Relaxed structures from a DFT study of an O vacancy in a stack of monoclinic HfO2(001) between Ti3AlC(001) electrodes

They can include metastable forms and reference structures, such as a clean host or a free molecule. Learned potentials proposed many of the starting structures, and made any amorphous part.

A periodic cell (Al24C16Hf60O119Ti56, net moment 0.8 μB), relaxed in r2SCAN:
275
Lattice="11.465 0 0 0.1213 11.555 0 -0.1703 -0.0264 27.0617" pbc="T T T"
Al 5.281 0.038 0.016
Ti 5.637 3.118 0.011
Ti 2.607 6.082 0.046
Al 8.398 8.844 0.028
Al 11.016 0.036 0.059
Al 8.303 3.096 0.24
Al 5.46 5.795 0.218
Al 2.559 8.815 0.184
Ti 1.1 1.596 1.835
Ti 6.886 10.233 1.849
Ti 3.935 1.573 1.871
Ti 1.12 4.441 1.9
C 2.48 0.128 1.974
Ti 6.78 1.537 2.036
Ti 3.937 4.404 2.036
Ti 9.749 7.316 1.956
Ti 6.933 7.379 1.992
C 5.451 8.771 2.006
Ti 4.051 10.239 2.025
Ti 9.727 10.194 1.989
C 8.224 0.113 2.053
Ti 9.696 1.538 2.068
C 5.394 3.003 2.108
C 11.127 3.002 2.064
C 2.558 5.888 2.113
C 8.3 5.892 2.088
Ti 1.107 7.302 2.086
Ti 4.037 7.302 2.14
C 11.187 8.778 2.05
Ti 1.137 10.253 2.08
Ti 6.842 4.464 2.24
Ti 9.746 4.479 2.15
Ti 8.147 0.022 4.137
Al 5.359 0.109 4.135
Al 11.09 0.132 4.109
Ti 2.545 0.231 4.082
Al 2.526 2.994 4.143
Al 2.599 8.785 4.125
Al 8.317 8.773 4.147
Ti 5.558 8.854 4.117
Ti 5.302 2.911 4.199
Al 8.272 2.978 4.185
Ti 11.244 3.045 4.165
Ti 2.492 5.771 4.189
Al 5.43 5.894 4.192
Al 11.16 5.885 4.194
Ti 8.354 5.98 4.23
Ti 11.097 8.729 4.153
Ti 1.133 10.255 6.074
C 2.492 0.116 6.174
C 8.238 0.092 6.235
Ti 9.705 1.515 6.161
Ti 6.852 4.438 6.227
Ti 1.131 7.328 6.223
Ti 4.025 7.327 6.167
C 5.463 8.781 6.2
Ti 9.717 10.154 6.229
Ti 4.073 10.262 6.219
Ti 6.772 1.486 6.314
Ti 1.135 1.619 6.303
C 5.411 2.984 6.308
C 11.123 3.005 6.268
Ti 3.926 4.392 6.296
Ti 9.742 4.474 6.306
C 2.562 5.896 6.298
Ti 6.941 7.385 6.325
C 11.196 8.773 6.305
Ti 3.959 1.531 6.403
C 8.288 5.891 6.404
Ti 9.752 7.324 6.412
Ti 6.898 10.221 6.435
Ti 1.085 4.478 6.502
Al 2.565 8.884 8.029
Al 11.052 0.024 8.1
Al 8.308 2.921 8.103
Al 5.416 5.867 8.113
Ti 2.297 0 8.275
Al 2.6 3.057 8.3
Ti 5.396 8.596 8.287
Al 5.306 0.064 8.37
Ti 8.286 0.204 8.378
Ti 11.116 2.74 8.398
Ti 5.369 3.221 8.392
Al 11.141 6.029 8.368
Ti 2.636 6.185 8.433
Al 8.493 8.865 8.465
Ti 11.314 8.941 8.478
Ti 8.333 5.527 8.572
O 3.571 3.2 9.915
O 10.109 5.724 9.943
O 2.43 0.695 10.026
O 5.768 8.243 10.139
O 8.068 0.677 10.265
O 0.223 2.353 10.341
O 5.239 11.481 10.278
O 2.702 6.733 10.444
O 7.509 4.689 10.483
Hf 6.443 6.36 10.87
Hf 1.849 8.486 10.873
Hf 4.013 1.536 11.022
Hf 10.903 4.103 10.972
Hf 9.044 10.567 11.016
Hf 7.767 2.633 11.144
Hf 10.121 7.454 11.091
Hf 3.2 4.929 11.211
Hf 0.803 0.598 11.26
Hf 5.455 9.778 11.358
O 5.795 2.459 11.497
O 1.214 4.706 11.646
O 8.131 7.209 11.597
O 3.497 9.441 11.641
O 10.347 0.142 11.751
O 5.084 5.363 12.091
O 9.609 3.072 12.156
O 0.481 7.63 12.183
O 7.378 10.063 12.177
O 2.719 0.764 12.441
O 3.522 3.17 12.544
O 1.246 10.173 12.479
O 10.398 5.556 12.567
O 5.854 7.853 12.639
O 8.035 1.08 12.736
O 9.7 8.855 12.724
O 0.464 1.659 13.041
O 7.37 3.841 13.046
O 2.842 6.084 13.087
O 5.112 10.84 13.139
Hf 5.414 3.539 13.433
Hf 7.727 8.192 13.442
Hf 9.922 1.247 13.516
Hf 0.826 5.834 13.483
Hf 3.084 10.462 13.514
Hf 11.432 9.2 13.825
Hf 9.067 4.555 13.854
Hf 4.529 6.843 13.889
Hf 6.904 11.526 13.904
Hf 2.214 2.232 13.965
O 5.771 1.729 14.254
O 1.269 4.029 14.294
O 8.226 6.407 14.258
O 3.581 8.627 14.262
O 10.565 11.002 14.324
O 9.986 2.894 14.843
O 5.447 5.157 14.817
O 0.881 7.498 14.822
O 7.786 9.804 14.828
O 3.094 0.515 14.963
O 1.647 10.037 15.149
O 8.477 0.789 15.217
O 3.876 3.118 15.168
O 10.812 5.436 15.165
O 6.254 7.739 15.188
O 10.308 8.802 15.597
O 8.059 4.271 15.707
O 1.132 1.915 15.764
O 3.542 6.568 15.772
O 5.904 11.217 15.785
Hf 4.774 1.424 16.123
Hf 0.215 3.749 16.114
Hf 7.137 6.067 16.112
Hf 2.567 8.348 16.112
Hf 9.474 10.656 16.112
Hf 8.526 2.455 16.517
Hf 3.965 4.732 16.53
Hf 10.863 7.062 16.504
Hf 6.305 9.371 16.527
Hf 1.627 0.103 16.568
O 6.517 2.173 16.885
O 1.957 4.47 16.891
O 4.292 9.107 16.886
O 11.208 11.302 16.945
O 8.867 6.718 16.951
O 3.527 0.394 17.543
O 10.41 2.711 17.465
O 5.861 5.036 17.494
O 1.29 7.325 17.477
O 8.201 9.642 17.497
O 8.817 0.558 17.782
O 4.244 2.856 17.768
O 11.159 5.185 17.789
O 6.606 7.492 17.8
O 2.044 9.784 17.818
O 8.154 3.502 18.345
O 10.5 8.142 18.322
O 1.255 1.112 18.394
O 3.606 5.707 18.418
O 5.938 10.343 18.404
Hf 10.703 0.832 18.735
Hf 6.148 3.159 18.72
Hf 1.595 5.451 18.744
Hf 8.496 7.787 18.763
Hf 3.94 10.077 18.771
Hf 9.876 4.184 19.149
Hf 2.998 1.818 19.172
Hf 5.341 6.472 19.177
Hf 0.758 8.763 19.176
Hf 7.677 11.087 19.16
O 6.626 1.346 19.524
O 1.998 3.59 19.499
O 4.347 8.239 19.535
O 11.357 10.595 19.613
O 9.054 6.04 19.666
O 10.759 2.503 20.036
O 3.893 0.14 20.143
O 1.657 7.089 20.107
O 8.573 9.413 20.142
O 6.269 4.782 20.154
O 4.684 2.744 20.345
O 9.25 0.409 20.368
O 0.133 5.031 20.443
O 7.015 7.358 20.412
O 2.458 9.647 20.533
O 8.785 3.856 20.946
O 4.351 6.176 21.048
O 11.133 8.416 20.993
O 6.635 10.806 20.999
O 1.955 1.486 21.066
Hf 5.527 1.014 21.329
Hf 0.998 3.311 21.334
Hf 7.918 5.664 21.43
Hf 3.397 7.949 21.424
Hf 10.29 10.293 21.395
Hf 9.236 2.051 21.713
Hf 4.85 4.332 21.789
Hf 0.224 6.647 21.808
Hf 7.098 9.001 21.82
Hf 2.464 11.232 21.913
O 2.797 3.952 22.114
O 7.277 1.638 22.224
O 5.085 8.735 22.209
O 0.508 10.902 22.378
O 11.128 2.287 22.51
O 9.726 5.974 22.498
O 2.094 6.865 22.659
O 4.236 0.038 22.781
O 6.677 4.646 22.827
O 9.058 9.232 22.756
O 9.557 0.234 22.943
O 5.028 2.459 22.893
O 7.422 7.203 22.971
O 0.532 4.733 23.136
O 2.84 9.342 23.296
O 8.854 3.149 23.575
O 11.318 7.774 23.604
O 4.43 5.324 23.665
O 6.773 10.09 23.667
O 1.935 0.728 23.862
Hf 2.479 4.882 23.923
Hf -0.073 0.855 23.969
Hf 9.307 7.392 24.045
Hf 6.97 2.54 24.081
Hf 4.797 9.789 24.109
Hf 3.772 1.591 24.323
Hf 10.299 4.303 24.29
Hf 6.139 6.18 24.426
Hf 8.638 10.679 24.373
Hf 1.609 8.145 24.495
O 5.342 7.988 24.879
O 7.62 0.821 24.972
O 2.657 3.216 25.028
O 8.185 5.967 25.012
O 11.129 2.608 25.062
O 2.25 6.401 25.178
O 5.354 2.38 25.313
O 10.558 11.254 25.321
O 9.017 8.863 25.41
O 4.297 11.458 25.416
Ti 5.188 8.497 26.918
Ti 2.54 11.438 26.941
Ti 7.928 0.374 27.004
Al 2.423 3.04 26.958
Ti 10.884 3.03 26.973
Ti 8.014 5.686 26.985
Al 10.906 5.822 26.973
Ti 11.062 8.719 27.009

A periodic cell (Al24C16Hf60O119Ti56, net moment 0.7 μB), relaxed in r2SCAN:
275
Lattice="11.465 0 0 0.1213 11.555 0 -0.1703 -0.0264 27.0617" pbc="T T T"
Al 5.281 0.038 0.017
Ti 5.637 3.118 0.012
Ti 2.607 6.081 0.047
Al 8.397 8.844 0.028
Al 11.016 0.036 0.06
Al 8.303 3.097 0.241
Al 5.458 5.795 0.218
Al 2.559 8.815 0.184
Ti 1.099 1.595 1.836
Ti 3.934 1.573 1.871
Ti 1.12 4.44 1.9
Ti 6.885 10.232 1.851
C 2.479 0.128 1.975
Ti 6.78 1.536 2.037
Ti 3.937 4.404 2.037
Ti 9.747 7.317 1.956
Ti 6.931 7.378 1.993
C 5.45 8.771 2.007
Ti 4.051 10.239 2.025
Ti 9.727 10.194 1.99
C 8.224 0.112 2.054
Ti 9.695 1.538 2.068
C 5.394 3.003 2.109
C 11.127 3.002 2.065
C 2.558 5.888 2.114
C 8.299 5.891 2.09
Ti 1.105 7.3 2.086
Ti 4.035 7.302 2.14
C 11.186 8.778 2.051
Ti 1.137 10.252 2.081
Ti 6.842 4.463 2.241
Ti 9.746 4.48 2.151
Ti 8.147 0.022 4.137
Al 5.358 0.108 4.136
Al 11.089 0.131 4.11
Ti 2.545 0.23 4.083
Al 2.526 2.994 4.144
Al 2.598 8.784 4.126
Al 8.317 8.772 4.148
Ti 5.558 8.853 4.118
Ti 5.302 2.911 4.199
Al 8.272 2.977 4.186
Ti 11.244 3.045 4.166
Ti 2.492 5.77 4.19
Al 5.43 5.893 4.193
Al 11.159 5.885 4.194
Ti 8.353 5.979 4.231
Ti 11.097 8.729 4.153
Ti 1.133 10.255 6.074
C 2.492 0.115 6.175
C 8.238 0.091 6.235
Ti 9.704 1.515 6.162
Ti 6.852 4.437 6.227
Ti 1.13 7.327 6.225
Ti 4.025 7.327 6.169
C 5.463 8.78 6.201
Ti 9.718 10.154 6.23
Ti 4.073 10.262 6.22
Ti 6.771 1.484 6.314
Ti 1.135 1.617 6.304
C 5.411 2.983 6.307
C 11.123 3.004 6.269
Ti 3.927 4.392 6.296
Ti 9.743 4.474 6.306
C 2.562 5.895 6.3
Ti 6.94 7.382 6.327
C 11.195 8.772 6.305
Ti 3.958 1.531 6.402
C 8.288 5.89 6.407
Ti 9.751 7.325 6.413
Ti 6.899 10.218 6.434
Ti 1.086 4.477 6.502
Al 2.565 8.884 8.03
Al 11.053 0.024 8.101
Al 8.307 2.919 8.103
Al 5.416 5.865 8.118
Ti 2.298 -0.001 8.276
Al 2.6 3.057 8.301
Ti 5.395 8.596 8.288
Al 5.305 0.063 8.369
Ti 8.286 0.202 8.377
Ti 11.117 2.74 8.399
Ti 5.367 3.216 8.391
Al 11.142 6.031 8.369
Ti 2.637 6.184 8.436
Al 8.493 8.865 8.466
Ti 11.313 8.942 8.479
Ti 8.334 5.521 8.574
O 3.573 3.198 9.915
O 10.11 5.725 9.943
O 2.431 0.693 10.027
O 5.769 8.246 10.139
O 8.071 0.682 10.262
O 0.224 2.354 10.341
O 5.24 11.482 10.279
O 2.705 6.736 10.446
O 7.514 4.694 10.49
Hf 6.442 6.362 10.873
Hf 1.85 8.488 10.874
Hf 4.014 1.537 11.024
Hf 10.904 4.105 10.973
Hf 9.044 10.572 11.017
Hf 7.768 2.637 11.146
Hf 10.121 7.456 11.093
Hf 3.201 4.93 11.21
Hf 0.805 0.6 11.262
Hf 5.456 9.779 11.359
O 5.797 2.46 11.498
O 1.215 4.708 11.646
O 8.131 7.213 11.599
O 3.498 9.443 11.642
O 10.349 0.145 11.752
O 5.085 5.365 12.093
O 9.61 3.074 12.157
O 0.482 7.632 12.184
O 7.378 10.066 12.178
O 2.719 0.766 12.443
O 3.523 3.171 12.545
O 1.247 10.174 12.479
O 10.399 5.557 12.568
O 5.855 7.855 12.64
O 8.037 1.079 12.735
O 9.701 8.859 12.723
O 0.465 1.662 13.042
O 7.371 3.842 13.048
O 2.843 6.085 13.088
O 5.112 10.842 13.14
Hf 5.414 3.541 13.435
Hf 7.728 8.194 13.443
Hf 9.923 1.248 13.517
Hf 0.827 5.835 13.484
Hf 3.085 10.463 13.516
Hf 11.433 9.201 13.825
Hf 9.068 4.557 13.855
Hf 4.53 6.844 13.889
Hf 6.905 11.528 13.905
Hf 2.215 2.234 13.967
O 5.772 1.73 14.255
O 1.27 4.03 14.296
O 8.227 6.408 14.259
O 3.581 8.628 14.263
O 10.567 11.004 14.325
O 9.986 2.895 14.843
O 5.448 5.158 14.819
O 0.882 7.5 14.822
O 7.787 9.805 14.828
O 3.094 0.516 14.964
O 1.648 10.038 15.15
O 8.478 0.79 15.217
O 3.877 3.119 15.169
O 10.812 5.437 15.165
O 6.255 7.74 15.188
O 10.308 8.803 15.597
O 8.06 4.272 15.707
O 1.133 1.916 15.765
O 3.543 6.569 15.773
O 5.905 11.218 15.787
Hf 4.774 1.425 16.125
Hf 0.216 3.75 16.115
Hf 7.138 6.068 16.113
Hf 2.568 8.349 16.113
Hf 9.475 10.657 16.113
Hf 8.527 2.456 16.518
Hf 3.966 4.733 16.532
Hf 10.864 7.063 16.505
Hf 6.306 9.372 16.528
Hf 1.628 0.104 16.569
O 6.518 2.174 16.886
O 1.957 4.47 16.892
O 4.293 9.108 16.887
O 11.209 11.302 16.947
O 8.868 6.719 16.952
O 3.528 0.395 17.544
O 10.41 2.712 17.466
O 5.862 5.037 17.495
O 1.29 7.326 17.478
O 8.201 9.643 17.497
O 8.818 0.559 17.783
O 4.245 2.857 17.769
O 11.16 5.186 17.79
O 6.607 7.493 17.801
O 2.045 9.785 17.819
O 8.155 3.504 18.345
O 10.501 8.143 18.323
O 1.255 1.113 18.395
O 3.607 5.708 18.419
O 5.939 10.344 18.405
Hf 10.704 0.833 18.736
Hf 6.149 3.16 18.721
Hf 1.596 5.451 18.745
Hf 8.497 7.788 18.764
Hf 3.941 10.078 18.772
Hf 9.877 4.185 19.15
Hf 2.999 1.818 19.173
Hf 5.342 6.473 19.178
Hf 0.759 8.764 19.177
Hf 7.678 11.088 19.161
O 6.627 1.347 19.525
O 1.999 3.591 19.499
O 4.347 8.24 19.536
O 11.358 10.596 19.615
O 9.055 6.041 19.667
O 10.76 2.504 20.037
O 3.894 0.141 20.144
O 1.658 7.09 20.108
O 8.574 9.414 20.143
O 6.27 4.783 20.154
O 4.684 2.745 20.346
O 9.251 0.409 20.369
O 0.134 5.032 20.444
O 7.016 7.358 20.412
O 2.459 9.648 20.534
O 8.785 3.856 20.946
O 4.353 6.177 21.049
O 11.133 8.416 20.994
O 6.636 10.807 21
O 1.956 1.487 21.067
Hf 5.528 1.015 21.33
Hf 0.999 3.312 21.335
Hf 7.918 5.665 21.431
Hf 3.398 7.95 21.425
Hf 10.29 10.293 21.396
Hf 9.236 2.052 21.714
Hf 4.851 4.332 21.79
Hf 0.224 6.648 21.809
Hf 7.099 9.002 21.821
Hf 2.465 11.233 21.914
O 2.798 3.953 22.115
O 7.278 1.638 22.225
O 5.087 8.736 22.21
O 0.509 10.902 22.379
O 11.128 2.288 22.512
O 9.727 5.974 22.499
O 2.095 6.865 22.66
O 4.237 0.038 22.781
O 6.678 4.647 22.828
O 9.059 9.232 22.757
O 9.558 0.234 22.944
O 5.029 2.46 22.894
O 7.422 7.202 22.971
O 0.534 4.733 23.136
O 2.841 9.342 23.297
O 8.855 3.15 23.576
O 11.319 7.773 23.606
O 4.43 5.324 23.665
O 6.775 10.09 23.669
O 1.935 0.728 23.863
Hf 2.48 4.882 23.924
Hf -0.072 0.854 23.969
Hf 9.308 7.39 24.047
Hf 6.971 2.54 24.082
Hf 4.798 9.79 24.11
Hf 3.772 1.591 24.323
Hf 10.303 4.301 24.289
Hf 6.138 6.182 24.427
Hf 8.64 10.679 24.374
Hf 1.61 8.145 24.496
O 5.339 7.988 24.88
O 7.621 0.821 24.972
O 2.658 3.216 25.029
O 8.18 5.973 25.017
O 11.131 2.606 25.064
O 2.25 6.401 25.179
O 5.354 2.379 25.314
O 10.559 11.254 25.322
O 9.021 8.863 25.412
O 4.297 11.459 25.417
Ti 5.188 8.498 26.919
Ti 2.54 11.438 26.942
Ti 7.928 0.373 27.004
Al 2.423 3.039 26.959
Ti 10.884 3.029 26.974
Ti 8.012 5.687 26.987
Al 10.905 5.821 26.973
Ti 11.06 8.719 27.009

A periodic cell (Al24C16Hf60O119Ti56, net moment 0.5 μB), relaxed in r2SCAN:
275
Lattice="11.465 0 0 0.1213 11.555 0 -0.1703 -0.0264 27.0617" pbc="T T T"
Al 5.272 0.036 0.021
Ti 5.625 3.115 0.015
Ti 2.6 6.075 0.042
Al 8.387 8.847 0.029
Al 11.008 0.032 0.062
Al 8.292 3.087 0.236
Al 5.452 5.792 0.213
Al 2.55 8.815 0.179
Ti 1.083 1.584 1.84
Ti 3.918 1.574 1.877
Ti 1.117 4.429 1.897
Ti 9.736 7.318 1.945
Ti 6.879 10.228 1.856
C 2.469 0.124 1.98
Ti 6.763 1.526 2.033
Ti 3.933 4.407 2.039
Ti 6.917 7.374 1.991
C 5.44 8.769 2.004
C 11.177 8.776 2.048
Ti 4.045 10.242 2.019
Ti 9.722 10.196 1.996
C 8.214 0.11 2.063
Ti 9.682 1.537 2.061
C 5.383 2.999 2.111
C 11.117 2.996 2.058
Ti 9.744 4.479 2.131
C 2.548 5.885 2.108
C 8.29 5.887 2.054
Ti 1.089 7.291 2.066
Ti 4.016 7.309 2.127
Ti 1.134 10.24 2.08
Ti 6.837 4.454 2.235
Ti 8.135 0.043 4.149
Al 5.347 0.107 4.147
Al 11.077 0.126 4.12
Ti 2.535 0.215 4.088
Al 2.516 2.993 4.146
Al 2.584 8.776 4.127
Al 8.306 8.78 4.139
Ti 5.532 8.857 4.116
Ti 5.303 2.906 4.199
Al 8.264 2.971 4.177
Ti 11.221 3.027 4.156
Ti 2.479 5.786 4.181
Al 5.412 5.895 4.181
Al 11.154 5.871 4.183
Ti 8.345 5.975 4.178
Ti 11.099 8.708 4.152
Ti 1.136 10.225 6.09
C 2.482 0.107 6.178
Ti 9.668 1.54 6.204
Ti 6.836 4.432 6.197
Ti 3.994 7.342 6.186
C 5.447 8.778 6.193
Ti 9.727 10.175 6.212
Ti 4.06 10.259 6.245
C 8.225 0.096 6.256
Ti 6.774 1.5 6.349
Ti 1.106 1.585 6.293
C 5.398 2.976 6.307
C 11.118 2.994 6.256
Ti 3.946 4.413 6.287
Ti 9.72 4.449 6.305
C 2.559 5.888 6.286
C 8.284 5.879 6.282
Ti 1.087 7.29 6.274
Ti 6.908 7.368 6.287
C 11.178 8.765 6.295
Ti 3.936 1.541 6.405
Ti 1.117 4.432 6.437
Ti 9.725 7.327 6.378
Ti 6.88 10.228 6.404
Al 11.049 0.018 8.102
Al 2.517 8.872 8.062
Al 5.419 5.849 8.16
Ti 2.29 -0.009 8.279
Al 8.282 2.987 8.259
Al 2.6 3.087 8.302
Al 11.134 5.865 8.259
Ti 5.384 8.61 8.271
Al 5.303 0.067 8.369
Ti 8.291 0.15 8.402
Ti 11.125 2.74 8.383
Ti 5.39 3.167 8.398
Ti 8.176 5.739 8.412
Ti 2.627 6.157 8.422
Al 8.437 8.86 8.359
Ti 11.23 8.961 8.472
O 3.558 3.196 9.931
O 2.432 0.661 10.041
O 11.015 5.909 10.044
O 5.655 8.297 10.161
O 8.072 0.43 10.343
O 0.239 2.306 10.332
O 5.232 11.47 10.286
O 8.316 5.793 10.365
O 2.619 6.714 10.436
Hf 6.488 6.581 10.875
Hf 1.809 8.489 10.936
Hf 4.003 1.534 11.019
Hf 10.982 4.069 10.963
Hf 9.939 7.215 11.138
Hf 9.11 10.307 11.084
Hf 7.827 2.295 11.18
Hf 3.224 4.942 11.202
Hf 0.789 0.561 11.253
O 5.848 2.419 11.43
Hf 5.456 9.826 11.427
O 8.018 7.84 11.52
O 1.285 4.572 11.742
O 3.491 9.434 11.67
O 10.322 0.052 11.766
O 5.138 5.421 12.024
O 9.625 3.029 12.136
O 0.469 7.605 12.244
O 7.361 10.18 12.309
O 2.707 0.771 12.447
O 10.374 5.535 12.548
O 1.243 10.149 12.496
O 3.603 3.163 12.55
O 5.841 7.908 12.679
O 8.068 1.087 12.822
O 7.386 3.921 12.833
O 9.723 8.84 12.802
O 0.47 1.638 13.038
O 2.859 6.092 13.084
O 5.081 10.891 13.178
Hf 5.475 3.571 13.379
Hf 9.979 1.208 13.547
Hf 0.839 5.829 13.479
Hf 7.722 8.273 13.529
Hf 3.071 10.471 13.538
Hf 9.048 4.512 13.803
Hf 4.529 6.858 13.891
Hf 11.452 9.157 13.855
Hf 6.775 -0.012 13.967
Hf 2.232 2.245 13.966
O 8.2 6.398 14.156
O 5.816 1.791 14.268
O 1.288 4.031 14.324
O 3.584 8.638 14.287
O 10.593 10.983 14.367
O 9.982 2.886 14.837
O 5.451 5.157 14.778
O 0.903 7.475 14.861
O 7.782 9.831 14.909
O 3.093 0.53 14.973
O 10.805 5.431 15.147
O 3.856 3.118 15.19
O 6.268 7.746 15.213
O 1.657 10.036 15.174
O 8.495 0.775 15.255
O 8.007 4.238 15.624
O 10.308 8.784 15.62
O 1.118 1.909 15.753
O 3.559 6.572 15.779
O 5.879 11.228 15.808
Hf 4.766 1.45 16.137
Hf 0.216 3.75 16.113
Hf 7.138 6.054 16.091
Hf 2.575 8.348 16.136
Hf 9.493 10.65 16.149
Hf 8.527 2.454 16.517
Hf 3.958 4.732 16.53
Hf 10.872 7.042 16.514
Hf 1.632 0.113 16.581
Hf 6.304 9.38 16.571
O 6.522 2.162 16.904
O 1.954 4.47 16.904
O 8.86 6.7 16.931
O 4.297 9.106 16.912
O 11.221 11.297 16.974
O 10.405 2.714 17.464
O 5.864 5.044 17.471
O 1.296 7.325 17.497
O 8.207 9.645 17.531
O 3.529 0.406 17.554
O 8.827 0.562 17.805
O 4.253 2.865 17.78
O 11.158 5.187 17.789
O 6.61 7.497 17.81
O 2.048 9.788 17.834
O 8.152 3.538 18.318
O 10.499 8.131 18.327
O 1.258 1.127 18.4
O 3.61 5.704 18.424
O 5.94 10.354 18.428
Hf 6.155 3.162 18.727
Hf 10.709 0.834 18.753
Hf 1.598 5.452 18.755
Hf 8.495 7.786 18.77
Hf 3.936 10.082 18.792
Hf 9.875 4.187 19.15
Hf 3.002 1.823 19.186
Hf 5.342 6.477 19.179
Hf 0.756 8.761 19.186
Hf 7.685 11.091 19.184
O 6.643 1.361 19.543
O 2.002 3.594 19.51
O 4.349 8.243 19.545
O 11.36 10.596 19.626
O 9.056 6.04 19.666
O 10.758 2.509 20.039
O 6.266 4.787 20.146
O 1.66 7.091 20.116
O 3.896 0.146 20.155
O 8.574 9.408 20.157
O 9.255 0.408 20.384
O 4.686 2.745 20.352
O 0.132 5.032 20.443
O 7.017 7.357 20.418
O 2.461 9.65 20.541
O 8.774 3.851 20.938
O 11.133 8.416 20.998
O 6.64 10.812 21.014
O 1.954 1.487 21.072
O 4.353 6.179 21.052
Hf 5.53 1.02 21.343
Hf 0.995 3.313 21.342
Hf 7.918 5.666 21.433
Hf 3.399 7.951 21.434
Hf 10.293 10.293 21.41
Hf 9.232 2.055 21.724
Hf 4.848 4.335 21.792
Hf 0.226 6.647 21.813
Hf 7.1 9.002 21.831
Hf 2.464 11.234 21.925
O 2.794 3.954 22.119
O 7.278 1.635 22.24
O 5.087 8.738 22.214
O 0.51 10.899 22.389
O 11.128 2.28 22.509
O 9.725 5.976 22.494
O 2.096 6.864 22.663
O 4.237 0.04 22.789
O 6.674 4.652 22.82
O 9.061 9.233 22.766
O 5.029 2.463 22.9
O 9.558 0.236 22.954
O 7.423 7.205 22.977
O 0.525 4.733 23.139
O 2.841 9.343 23.299
O 8.85 3.156 23.574
O 11.319 7.775 23.602
O 4.428 5.32 23.669
O 6.775 10.087 23.677
O 1.933 0.728 23.866
Hf 2.474 4.881 23.928
Hf -0.074 0.859 23.98
Hf 9.312 7.393 24.049
Hf 6.971 2.538 24.095
Hf 4.797 9.788 24.119
Hf 3.77 1.591 24.329
Hf 10.285 4.32 24.299
Hf 6.14 6.175 24.424
Hf 8.64 10.679 24.383
Hf 1.607 8.148 24.498
O 5.338 7.981 24.877
O 7.62 0.82 24.979
O 2.652 3.214 25.03
O 8.201 5.94 24.993
O 11.117 2.614 25.057
O 2.251 6.404 25.177
O 5.351 2.373 25.319
O 10.562 11.245 25.324
O 9.025 8.86 25.417
O 4.29 11.458 25.422
Ti 5.184 8.496 26.914
Ti 2.531 11.439 26.942
Ti 7.917 0.363 27.011
Al 2.415 3.035 26.961
Ti 10.878 3.028 26.969
Ti 8.008 5.674 26.968
Al 10.904 5.823 26.969
Ti 11.046 8.717 27.002
